Relaxed crystal structures

CaIrZn2 (Pnma), relaxed in r2SCAN:
{"group": "Pnma", "cell": {"a": 15.376, "b": 7.01, "c": 5.622}, "sites": [["Ca", "4c", 0.1025, 0.25, 0.2445], ["Ca", "4c", 0.361, 0.25, 0.5225], ["Ir", "4c", 0.1887, 0.25, 0.7792], ["Ir", "4c", 0.4284, 0.25, 0.0094], ["Zn", "8d", 0.0461, 0.0655, 0.7154], ["Zn", "8d", 0.2118, 0.5534, 0.5395]]}

MgAuZn2 (I4/mmm), relaxed in r2SCAN:
{"group": "I4/mmm", "cell": {"a": 4.028, "c": 7.724}, "sites": [["Mg", "2a", 0, 0, 0], ["Au", "2b", 0, 0, 0.5], ["Zn", "4d", 0, 0.5, 0.25]]}

MgAuZn2 (Fm-3m), relaxed in r2SCAN:
{"group": "Fm-3m", "cell": {"a": 6.305}, "sites": [["Mg", "4a", 0, 0, 0], ["Au", "4b", 0.5, 0.5, 0.5], ["Zn", "8c", 0.25, 0.25, 0.25]]}

HfPtZn2 (Cmcm), relaxed in r2SCAN:
{"group": "Cmcm", "cell": {"a": 5.569, "b": 11.038, "c": 4.213}, "sites": [["Hf", "4c", 0, 0.2084, 0.25], ["Pt", "4c", 0, 0.6404, 0.25], ["Zn", "8g", 0.234, 0.9377, 0.25]]}

HfPtZn2 (Fm-3m), relaxed in r2SCAN:
{"group": "Fm-3m", "cell": {"a": 6.259}, "sites": [["Hf", "4a", 0, 0, 0], ["Pt", "4b", 0.5, 0.5, 0.5], ["Zn", "8c", 0.25, 0.25, 0.25]]}

LiZn2Ga (Pmmn), relaxed in r2SCAN:
{"group": "Pmmn", "origin": 2, "cell": {"a": 4.316, "b": 5.541, "c": 4.84}, "sites": [["Li", "2a", 0.25, 0.25, 0.1503], ["Zn", "4e", 0.25, 0.5028, 0.6711], ["Ga", "2b", 0.25, 0.75, 0.1893]]}

LiZn2Ga (Fm-3m), relaxed in r2SCAN:
{"group": "Fm-3m", "cell": {"a": 6.142}, "sites": [["Li", "4a", 0, 0, 0], ["Ga", "4b", 0.5, 0.5, 0.5], ["Zn", "8c", 0.25, 0.25, 0.25]]}

CaPtZn2 (Pnma), relaxed in r2SCAN:
{"group": "Pnma", "cell": {"a": 7.63, "b": 7.034, "c": 5.669}, "sites": [["Ca", "4c", 0.0392, 0.25, 0.1094], ["Pt", "4c", 0.3667, 0.25, 0.8527], ["Zn", "8d", 0.158, 0.0575, 0.5894]]}
